Relaxed structures: Fm-3m Ag(110) on Fm-3m Na2S(110)

8 cells of Ag(110) on 3 of Na2S(110), with [001] along [1-1-2]; the film is strained by −2.9% and −2.9% in the plane and +3.4% along its normal. The learned potential PET-MAD placed the film on the substrate, for up to three pairs of terminations. DFT then relaxed up to 6 Å on each side of the interface, with the rest of the substrate held and the rest of the film rigid, and the same atoms of each slab alone.

The interface (Ag64Na48S24), relaxed in r2SCAN+rVV10:
136
Lattice="4.5791 6.4759 0 -9.1583 6.4759 0 0 0 43.2" pbc="T T F"
Na 0.003 1.747 7.268
S -2.285 3.237 7.296
Na -4.575 4.723 7.274
Na 0.004 4.723 7.274
Na -4.576 8.223 7.268
Na 0.003 8.223 7.268
S -6.864 9.713 7.296
S -2.285 9.713 7.296
Na -4.575 11.199 7.274
S 0 0.001 9.448
S -4.579 6.477 9.448
S 0 6.477 9.448
Na -2.289 1.627 9.528
Na -2.29 4.849 9.526
Na 2.289 4.849 9.526
Na -6.868 8.103 9.528
Na -2.289 8.103 9.528
Na -2.29 11.325 9.526
Na 0 1.619 11.797
S -2.29 3.238 11.797
S 2.29 3.238 11.797
Na -4.579 4.857 11.797
Na 0 4.857 11.797
Na -4.579 8.095 11.797
Na 0 8.095 11.797
S -2.29 9.714 11.797
Na -4.579 11.333 11.797
S 0 0 14.086
Na -2.29 1.619 14.086
Na -6.869 4.857 14.086
Na -2.29 4.857 14.086
Na 2.29 4.857 14.086
S -4.579 6.476 14.086
S 0 6.476 14.086
Na -6.869 8.095 14.086
Na -2.29 8.095 14.086
Na 0 1.619 16.376
S -2.29 3.238 16.376
S 2.29 3.238 16.376
Na -4.579 4.857 16.376
Na 0 4.857 16.376
Na -4.579 8.095 16.376
Na 0 8.095 16.376
S -2.29 9.714 16.376
Na -4.579 11.333 16.376
S 0 0 18.666
Na -2.29 1.619 18.666
Na -6.869 4.857 18.666
Na -2.29 4.857 18.666
Na 2.29 4.857 18.666
S -4.579 6.476 18.666
S 0 6.476 18.666
Na -6.869 8.095 18.666
Na -2.29 8.095 18.666
Na -0.046 1.598 20.902
S 2.256 3.203 20.94
S -2.25 3.283 20.935
Na -4.59 4.841 20.927
Na 0.068 4.897 20.936
Na -4.559 8.119 20.939
Na -4.614 11.266 20.944
Na 0.032 8.15 20.979
S -2.283 9.715 20.964
Na -2.194 5.021 23.032
Na -6.993 7.949 23.057
S -4.641 12.816 23.137
S -4.567 6.497 23.196
S 0.077 6.623 23.216
Na -2.054 1.751 23.302
Na -6.784 4.89 23.263
Na -2.368 8.123 23.349
Na 2.116 4.761 23.351
Ag 3.667 5.84 25.534
Ag -5.58 7.432 25.546
Ag -0.986 4.172 25.61
Ag -3.361 5.731 25.573
Ag 1.104 7.277 25.55
Ag 1.232 2.536 25.654
Ag -1.027 9.06 25.711
Ag -3.328 10.566 25.74
Ag -1.081 1.714 26.984
Ag -3.292 3.335 26.968
Ag 1.304 4.964 27.035
Ag -5.631 9.81 27.007
Ag -5.608 4.987 27.08
Ag -7.85 6.601 27.071
Ag -1.091 6.551 27.093
Ag -3.326 8.162 27.073
Ag 3.569 5.777 28.494
Ag 1.247 7.389 28.501
Ag 1.234 2.526 28.591
Ag -1.014 4.138 28.576
Ag -3.333 5.739 28.563
Ag -5.601 7.406 28.56
Ag -1.009 9.012 28.593
Ag -3.336 10.62 28.606
Ag -1.049 1.7 30.031
Ag -3.311 3.329 30.037
Ag 1.276 4.976 30.034
Ag -3.319 8.186 30.049
Ag -5.618 9.824 30.035
Ag -5.607 4.964 30.053
Ag -7.903 6.577 30.056
Ag -1.025 6.574 30.052
Ag 1.26 2.528 31.548
Ag -1.03 4.147 31.548
Ag -3.319 5.766 31.548
Ag 3.549 5.766 31.548
Ag -5.609 7.385 31.548
Ag 1.26 7.385 31.548
Ag -1.03 9.004 31.548
Ag -3.319 10.623 31.548
Ag -1.03 1.716 33.029
Ag -3.319 3.336 33.029
Ag -5.609 4.955 33.029
Ag 1.26 4.955 33.029
Ag -7.898 6.573 33.029
Ag -1.03 6.573 33.029
Ag -3.319 8.192 33.029
Ag -5.609 9.811 33.029
Ag 1.259 2.526 34.556
Ag -1.031 4.144 34.556
Ag -3.321 5.763 34.556
Ag 3.548 5.763 34.556
Ag -5.61 7.382 34.556
Ag 1.259 7.382 34.556
Ag -1.031 9.001 34.556
Ag -3.321 10.62 34.556
Ag -1.033 1.715 35.966
Ag -3.323 3.334 35.966
Ag -5.612 4.953 35.966
Ag 1.256 4.953 35.966
Ag -7.902 6.572 35.966
Ag -1.033 6.572 35.966
Ag -3.323 8.191 35.966
Ag -5.612 9.81 35.966

The strained slab of Fm-3m Ag(110) alone (Ag64), relaxed in r2SCAN+rVV10:
64
Lattice="4.5791 6.4759 0 -9.1583 6.4759 0 0 0 24" pbc="T T F"
Ag 1.261 2.532 6.834
Ag -1.027 4.147 6.834
Ag -3.32 5.766 6.832
Ag 3.555 5.775 6.835
Ag -5.607 7.388 6.83
Ag 1.265 7.392 6.836
Ag -1.024 9.012 6.833
Ag -3.315 10.631 6.832
Ag -3.315 3.344 8.249
Ag -5.605 4.962 8.249
Ag 1.266 4.962 8.246
Ag -7.892 6.581 8.247
Ag -1.027 6.58 8.237
Ag -3.315 8.199 8.239
Ag -5.604 9.818 8.241
Ag -1.025 1.724 8.252
Ag 1.267 2.534 9.777
Ag -1.023 4.155 9.776
Ag -3.312 5.773 9.776
Ag 3.557 5.768 9.775
Ag -5.6 7.391 9.775
Ag 1.263 7.386 9.773
Ag -1.026 9.004 9.775
Ag -3.313 10.624 9.773
Ag -1.024 1.722 11.255
Ag -3.313 3.342 11.254
Ag -5.603 4.96 11.254
Ag 1.268 4.962 11.256
Ag -7.893 6.58 11.255
Ag -1.024 6.58 11.258
Ag -3.312 8.2 11.257
Ag -5.603 9.819 11.255
Ag 1.266 2.532 12.752
Ag -1.024 4.151 12.752
Ag -3.314 5.77 12.752
Ag 3.555 5.77 12.752
Ag -5.603 7.389 12.752
Ag 1.266 7.389 12.752
Ag -1.024 9.008 12.752
Ag -3.313 10.627 12.752
Ag -1.024 1.72 14.233
Ag -3.313 3.339 14.233
Ag -5.603 4.958 14.233
Ag 1.266 4.958 14.233
Ag -7.893 6.577 14.233
Ag -1.024 6.577 14.233
Ag -3.313 8.196 14.233
Ag -5.603 9.815 14.233
Ag 1.265 2.529 15.76
Ag -1.025 4.148 15.76
Ag -3.315 5.767 15.76
Ag 3.554 5.767 15.76
Ag -5.604 7.386 15.76
Ag 1.264 7.386 15.76
Ag -1.025 9.005 15.76
Ag -3.315 10.624 15.76
Ag -1.027 1.719 17.17
Ag -3.317 3.338 17.17
Ag -5.607 4.957 17.17
Ag 1.262 4.957 17.17
Ag -7.896 6.576 17.17
Ag -1.027 6.576 17.17
Ag -3.317 8.195 17.17
Ag -5.606 9.814 17.17
